Relaxed structures: P21/m ZrSe3(001) on Ia-3 Gd2O3(110)

4 cells of ZrSe3(001) on 1 of Gd2O3(110), with [120] along [1-1-1]; the film is strained by +0.7% and −1.1% in the plane and +0.3% along its normal. The learned potential PET-MAD placed the film on the substrate, for up to three pairs of terminations. DFT then relaxed up to 6 Å on each side of the interface, with the rest of the substrate held and the rest of the film rigid, and the same atoms of each slab alone.

The interface (40 Gd, 60 O, 72 Se and 24 Zr atoms), relaxed in r2SCAN+rVV10:
196
Lattice="9.281 0 0 -3.0936 8.7502 0 0 0 60.48" pbc="T T F"
O 0.876 4.303 7.695
O 3.855 2.333 7.761
Gd 4.344 0.209 7.895
O 6.716 5.975 7.926
O 2.48 7.079 7.975
Gd 1.564 2.264 8.069
Gd 4.66 6.597 8.084
Gd -1.237 4.229 8.231
O 2.286 0.023 8.296
O -0.645 2.017 8.267
Gd 1.751 5.41 9.389
O 5.312 7.934 9.602
O 5.322 0.85 9.677
O 4.087 5.288 9.666
Gd -1.749 7.345 9.679
Gd 4.469 3.035 9.77
O 6.683 3.417 9.901
O -0.466 5.474 9.914
Gd 7.563 1.28 10.001
O 2.132 3.162 9.97
O -0.739 8.64 11.314
O 2.097 6.539 11.393
Gd 4.433 6.73 11.439
O -0.471 2.337 11.571
Gd 4.632 0 11.664
Gd -1.538 4.38 11.653
O 6.663 6.421 11.713
Gd 1.75 2.035 11.878
O 4.095 2.215 11.887
O 6.93 0.077 11.97
O 6.676 3.268 13.324
O 4.104 5.64 13.337
Gd -1.353 7.519 13.252
O -0.489 5.319 13.418
Gd 7.928 1.368 13.49
Gd 1.741 5.743 13.49
O 2.084 3.5 13.562
O 0.856 7.937 13.643
O 0.856 0.821 13.656
Gd 4.447 3.418 13.728
Gd 7.54 4.512 15.147
O 3.95 8.743 15.065
O -2.355 6.801 15.16
O 3.833 1.873 15.29
Gd 1.547 2.188 15.385
Gd 4.641 6.563 15.385
O -0.739 2.502 15.479
O 2.355 6.324 15.609
Gd 1.741 8.613 15.622
O 5.331 4.383 15.704
Gd 7.928 0.957 17.041
O 2.238 3.554 17.113
O -0.856 5.189 17.126
O 1.01 0.875 17.207
Gd 4.447 3.007 17.279
Gd -1.741 7.382 17.279
O 5.699 1.107 17.445
O 5.177 7.485 17.432
O 0.489 7.807 17.351
Gd 1.353 5.606 17.517
O 8.271 2.14 18.948
Gd 1.353 2.325 18.936
O 5.448 4.3 18.854
O 2.605 6.7 19.079
Gd 4.641 0 19.173
Gd -1.547 4.375 19.173
O 3.582 2.05 19.268
Gd 4.835 6.426 19.411
O -2.083 6.61 19.398
O 0.739 4.45 19.493
Gd 4.846 3.157 20.828
O 1.004 1.245 20.905
O 0.468 7.63 20.881
O 5.701 0.937 20.992
Gd 7.92 1.371 21.048
Gd 1.754 5.734 21.055
O 5.177 7.879 21.127
O 7.061 3.585 21.237
O 3.955 5.202 21.221
Gd -1.77 7.788 21.274
Gd 4.433 0.095 22.702
O 3.797 2.381 22.678
O 0.889 4.332 22.658
O 6.909 6.263 22.893
Gd 1.524 2.157 22.985
Gd 4.593 6.572 23.039
O 2.327 6.851 23.032
O 8.513 1.938 23.173
Gd -1.368 4.245 23.286
O -0.869 8.727 23.311
Gd 1.746 5.215 24.539
O 5.333 0.8 24.617
O 4.024 5.102 24.563
Gd 4.391 2.957 24.734
Gd -1.766 7.356 24.71
O 5.396 8 24.659
O 6.641 3.302 24.818
Gd 7.401 1.185 24.906
O -0.415 5.656 24.92
O 2.105 3.031 24.963
Se 8.455 2.053 27.646
Se 2.238 6.428 27.576
Se -0.866 8.615 27.602
Se 3.612 1.775 27.677
Se 0.52 3.994 27.705
Se 5.329 4.228 27.667
Se 6.685 6.15 27.651
Se 3.614 8.352 27.693
Zr 1.367 8.451 29.249
Zr 1.372 1.915 29.267
Zr 7.554 4.101 29.26
Zr 4.461 6.274 29.252
Se 6.006 1.903 30.241
Se 2.916 4.094 30.243
Se -0.18 6.28 30.24
Se 6.009 8.467 30.241
Se 2.917 0.801 31.233
Se -0.186 2.99 31.243
Se 6.005 5.189 31.242
Se 2.907 7.366 31.233
Zr 7.553 0.808 32.224
Zr 4.459 2.996 32.224
Zr 1.366 5.183 32.224
Zr -1.728 7.371 32.224
Se 5.364 0.889 33.825
Se 2.27 3.076 33.825
Se -0.824 5.264 33.825
Se 5.364 7.451 33.825
Se 0.437 0.689 33.885
Se 6.625 2.876 33.885
Se 3.531 5.064 33.885
Se 0.437 7.251 33.885
Se 7.351 0.631 37.141
Se 3.008 0.828 37.077
Se 4.257 2.818 37.141
Se -0.086 3.016 37.077
Se 1.164 5.006 37.141
Se 6.101 5.204 37.077
Se -1.93 7.193 37.141
Se 3.008 7.391 37.077
Zr 5.161 0.71 38.743
Zr 2.067 2.898 38.743
Zr -1.026 5.085 38.743
Zr 5.161 7.273 38.743
Se 0.525 0.713 39.733
Se 6.712 2.901 39.733
Se 3.619 5.088 39.733
Se 0.525 7.276 39.733
Se 3.614 1.801 40.727
Se 0.52 3.988 40.727
Se 6.708 6.176 40.727
Se 3.614 8.364 40.727
Zr 8.258 1.804 41.72
Zr 5.164 3.992 41.72
Zr 2.07 6.18 41.72
Zr -1.024 8.367 41.72
Se 6.068 1.885 43.321
Se 2.975 4.073 43.321
Se -0.119 6.26 43.321
Se 6.068 8.448 43.321
Se 1.142 1.685 43.381
Se 7.329 3.873 43.381
Se 4.236 6.06 43.381
Se 1.142 8.248 43.381
Se 8.056 1.627 46.637
Se 3.712 1.825 46.573
Se 4.962 3.815 46.637
Se 0.618 4.012 46.573
Se 1.868 6.002 46.637
Se 6.806 6.2 46.573
Se -1.225 8.19 46.637
Se 3.712 8.387 46.573
Zr 5.866 1.707 48.239
Zr 2.772 3.894 48.239
Zr -0.321 6.082 48.239
Zr 5.866 8.269 48.239
Se 1.232 1.708 49.238
Se 7.419 3.896 49.238
Se 4.325 6.084 49.238
Se 1.232 8.271 49.238
Se 7.415 0.613 50.213
Se 4.322 2.801 50.213
Se 1.228 4.988 50.213
Se -1.866 7.176 50.213
Zr 2.781 0.615 51.222
Zr -0.312 2.803 51.222
Zr 5.875 4.99 51.222
Zr 2.781 7.178 51.222
Se 0.569 0.728 52.826
Se 6.756 2.916 52.826
Se 3.662 5.103 52.826
Se 0.569 7.291 52.826
Se 4.975 0.479 52.87
Se 1.881 2.667 52.87
Se -1.212 4.854 52.87
Se 4.975 7.042 52.87

The strained slab of P21/m ZrSe3(001) alone (72 Se and 24 Zr atoms), relaxed in r2SCAN+rVV10:
96
Lattice="9.281 0 0 -3.0936 8.7502 0 0 0 38.4" pbc="T T F"
Se 3.565 1.74 6.615
Se 8.409 2.019 6.586
Se 0.475 3.933 6.623
Se 5.312 4.201 6.594
Se 6.659 6.115 6.614
Se 2.222 6.394 6.586
Se 3.569 8.309 6.623
Se -0.875 8.576 6.595
Zr 1.341 1.87 8.226
Zr 7.528 4.058 8.226
Zr 4.434 6.246 8.226
Zr 1.341 8.433 8.226
Se 5.982 1.872 9.215
Se 2.889 4.06 9.216
Se -0.205 6.247 9.216
Se 5.982 8.435 9.216
Se 2.887 0.776 10.209
Se -0.207 2.963 10.209
Se 5.981 5.151 10.209
Se 2.887 7.338 10.209
Zr 7.529 0.777 11.196
Zr 4.435 2.965 11.196
Zr 1.342 5.152 11.196
Zr -1.752 7.34 11.196
Se 5.34 0.858 12.796
Se 2.246 3.046 12.796
Se -0.848 5.233 12.796
Se 5.34 7.421 12.796
Se 0.414 0.658 12.857
Se 6.601 2.846 12.857
Se 3.507 5.033 12.857
Se 0.414 7.221 12.857
Se 2.984 0.798 16.048
Se -0.11 2.985 16.048
Se 6.077 5.173 16.048
Se 2.984 7.36 16.048
Se 7.327 0.6 16.113
Se 4.234 2.787 16.113
Se 1.14 4.975 16.113
Se -1.954 7.163 16.113
Zr 5.137 0.68 17.715
Zr 2.044 2.867 17.715
Zr -1.05 5.055 17.715
Zr 5.137 7.242 17.715
Se 0.501 0.682 18.705
Se 6.688 2.87 18.705
Se 3.595 5.058 18.705
Se 0.501 7.245 18.705
Se 3.59 1.77 19.699
Se 0.497 3.958 19.699
Se 6.684 6.145 19.699
Se 3.59 8.333 19.699
Zr 8.234 1.774 20.692
Zr 5.14 3.961 20.692
Zr 2.046 6.149 20.692
Zr -1.047 8.336 20.692
Se 6.044 1.854 22.293
Se 2.951 4.042 22.293
Se -0.143 6.229 22.293
Se 6.044 8.417 22.293
Se 1.118 1.654 22.353
Se 7.305 3.842 22.353
Se 4.212 6.029 22.353
Se 1.118 8.217 22.353
Se 3.688 1.794 25.545
Se 0.595 3.982 25.545
Se 6.782 6.169 25.545
Se 3.688 8.357 25.545
Se 8.032 1.596 25.609
Se 4.938 3.784 25.609
Se 1.845 5.971 25.609
Se -1.249 8.159 25.609
Zr 5.842 1.676 27.211
Zr 2.748 3.864 27.211
Zr -0.345 6.051 27.211
Zr 5.842 8.239 27.211
Se 1.208 1.678 28.21
Se 7.395 3.865 28.21
Se 4.302 6.053 28.21
Se 1.208 8.24 28.21
Se 7.391 0.583 29.185
Se 4.298 2.77 29.185
Se 1.204 4.958 29.185
Se -1.889 7.145 29.185
Zr 2.758 0.584 30.194
Zr -0.336 2.772 30.194
Zr 5.851 4.959 30.194
Zr 2.758 7.147 30.194
Se 4.951 0.449 31.842
Se 0.545 0.698 31.798
Se 1.857 2.636 31.842
Se 6.732 2.885 31.798
Se -1.236 4.824 31.842
Se 3.639 5.073 31.798
Se 4.951 7.011 31.842
Se 0.545 7.26 31.798

The interface (40 Gd, 60 O, 72 Se and 24 Zr atoms), relaxed in r2SCAN+rVV10:
196
Lattice="9.281 0 0 -3.0936 8.7502 0 0 0 60.48" pbc="T T F"
O 5.227 0.868 7.755
Gd 1.771 5.185 7.827
O 5.501 8.121 7.794
O 3.972 5.198 7.873
Gd 4.447 2.975 8.021
O -0.416 5.6 7.985
Gd -1.784 7.336 8.025
O 2.098 3.131 8.099
Gd 7.387 1.198 8.177
O 6.569 3.303 8.161
Gd 4.451 6.703 9.374
O -0.764 8.646 9.353
O 2.084 6.516 9.495
O -0.491 2.303 9.646
Gd -1.507 4.33 9.611
Gd 1.518 8.736 9.675
O 6.686 6.398 9.782
O 6.862 0.111 10.02
Gd 1.705 2.024 9.955
O 4.056 2.179 10.022
O 6.68 3.291 11.418
O 4.108 5.671 11.395
Gd -1.333 7.495 11.377
O -0.475 5.331 11.507
Gd 7.919 1.392 11.584
Gd 1.743 5.739 11.592
O 2.074 3.516 11.655
O 0.834 7.917 11.74
O 0.865 0.794 11.755
Gd 4.456 3.443 11.814
O 3.95 8.743 13.104
Gd 7.54 4.512 13.186
O -2.355 6.801 13.198
O 3.833 1.873 13.329
Gd 1.547 2.188 13.423
Gd 4.641 6.563 13.423
O -0.739 2.502 13.518
O 2.355 6.324 13.648
O 5.331 4.383 13.743
Gd 1.741 8.613 13.661
Gd 7.928 0.957 15.08
O 1.01 0.875 15.246
O 2.238 3.554 15.152
O -0.856 5.189 15.164
Gd 4.447 3.007 15.318
Gd -1.741 7.382 15.318
O 0.489 7.807 15.389
O 5.699 1.107 15.484
O 5.177 7.485 15.471
Gd 1.353 5.606 15.555
O 5.448 4.3 16.893
O 8.271 2.14 16.987
Gd 1.353 2.325 16.975
O 2.605 6.7 17.118
Gd 4.641 0 17.212
Gd -1.547 4.375 17.212
O 3.582 2.05 17.307
Gd 4.835 6.426 17.45
O -2.083 6.61 17.437
O 0.739 4.45 17.531
Gd 4.835 3.144 18.869
O 0.489 7.643 18.94
O 5.699 0.943 19.035
O 1.01 1.265 18.953
Gd 7.928 1.368 19.107
Gd 1.741 5.743 19.107
O 5.177 7.875 19.178
O 7.043 3.562 19.26
O 3.95 5.196 19.273
Gd -1.741 7.794 19.344
O 0.847 4.37 20.669
Gd 4.438 0.144 20.758
O 3.835 2.423 20.764
O 6.926 6.25 20.927
Gd 1.548 2.176 20.982
Gd 4.645 6.578 20.99
O 2.358 6.89 21.072
O 8.544 1.947 21.237
Gd -1.335 4.233 21.209
O -0.873 8.745 21.323
O 5.368 0.851 22.716
Gd 1.774 5.365 22.651
O 4.095 5.269 22.778
O 5.307 7.928 22.769
Gd 4.48 3.044 22.888
O 2.127 3.117 22.999
O 6.731 3.444 23.009
Gd -1.767 7.376 22.98
O -0.482 5.476 23.064
Gd 7.609 1.258 23.259
O 2.356 0.022 24.378
O 2.095 6.606 24.444
Gd 4.405 6.768 24.493
Gd -1.494 4.411 24.641
Gd 4.683 0.034 24.652
O -0.348 2.465 24.662
O 6.525 6.18 24.776
Gd 1.855 2.036 24.853
O 4.078 2.263 24.933
O 6.878 0.076 25.047
Se 6.832 3.215 27.543
Se 3.774 5.429 27.534
Se 0.656 1.048 27.617
Se 2.372 3.515 27.612
Se -0.687 5.679 27.586
Se 0.649 7.617 27.569
Se 5.477 7.869 27.625
Se 5.482 1.302 27.667
Zr 7.723 1.19 29.21
Zr 4.633 3.382 29.194
Zr 1.54 5.582 29.196
Zr -1.575 7.748 29.199
Se 3.081 1.193 30.184
Se -0.01 3.387 30.185
Se 6.174 5.567 30.182
Se 3.083 7.758 30.187
Se -0.009 0.097 31.19
Se 6.173 2.296 31.185
Se 3.08 4.477 31.172
Se -0.01 6.66 31.176
Zr 4.63 0.102 32.165
Zr 1.536 2.289 32.165
Zr -1.558 4.477 32.165
Zr 4.63 6.664 32.165
Se 2.441 0.182 33.766
Se 3.701 2.17 33.826
Se -0.653 2.37 33.766
Se 0.608 4.357 33.826
Se 5.534 4.557 33.766
Se 6.795 6.545 33.826
Se 2.441 6.745 33.766
Se 3.701 8.732 33.826
Se 0.084 0.122 37.018
Se 6.272 2.309 37.018
Se 3.178 4.497 37.018
Se 0.084 6.685 37.018
Se 1.334 2.112 37.082
Se 7.521 4.299 37.082
Se 4.428 6.487 37.082
Se 1.334 8.674 37.082
Zr 2.238 0.004 38.685
Zr 8.425 2.191 38.685
Zr 5.332 4.379 38.685
Zr 2.238 6.566 38.685
Se 6.883 0.007 39.675
Se 3.789 2.194 39.675
Se 0.695 4.382 39.675
Se 6.883 6.569 39.675
Se 0.691 1.094 40.669
Se 6.878 3.282 40.669
Se 3.785 5.47 40.669
Se 0.691 7.657 40.669
Zr 5.334 1.098 41.662
Zr 2.241 3.286 41.662
Zr -0.853 5.473 41.662
Zr 5.334 7.661 41.662
Se 7.5 0.979 43.323
Se 3.145 1.179 43.263
Se 4.406 3.166 43.323
Se 0.051 3.366 43.263
Se 1.312 5.354 43.323
Se 6.239 5.554 43.263
Se -1.781 7.541 43.323
Se 3.145 7.741 43.263
Se 0.789 1.118 46.514
Se 6.976 3.306 46.514
Se 3.883 5.494 46.514
Se 0.789 7.681 46.514
Se 5.132 0.921 46.579
Se 2.039 3.108 46.579
Se -1.055 5.296 46.579
Se 5.132 7.483 46.579
Zr 2.943 1 48.181
Zr -0.151 3.188 48.181
Zr 6.036 5.375 48.181
Zr 2.943 7.563 48.181
Se 7.59 1.002 49.179
Se 4.496 3.19 49.179
Se 1.402 5.377 49.179
Se -1.691 7.565 49.179
Se 1.398 2.094 50.155
Se 7.586 4.282 50.155
Se 4.492 6.47 50.155
Se 1.398 8.657 50.155
Zr 6.045 2.096 51.164
Zr 2.952 4.284 51.164
Zr -0.142 6.471 51.164
Zr 6.045 8.659 51.164
Se 6.926 0.022 52.768
Se 8.239 1.96 52.811
Se 3.833 2.209 52.768
Se 5.145 4.148 52.811
Se 0.739 4.397 52.768
Se 2.052 6.335 52.811
Se 6.926 6.585 52.768
Se -1.042 8.523 52.811
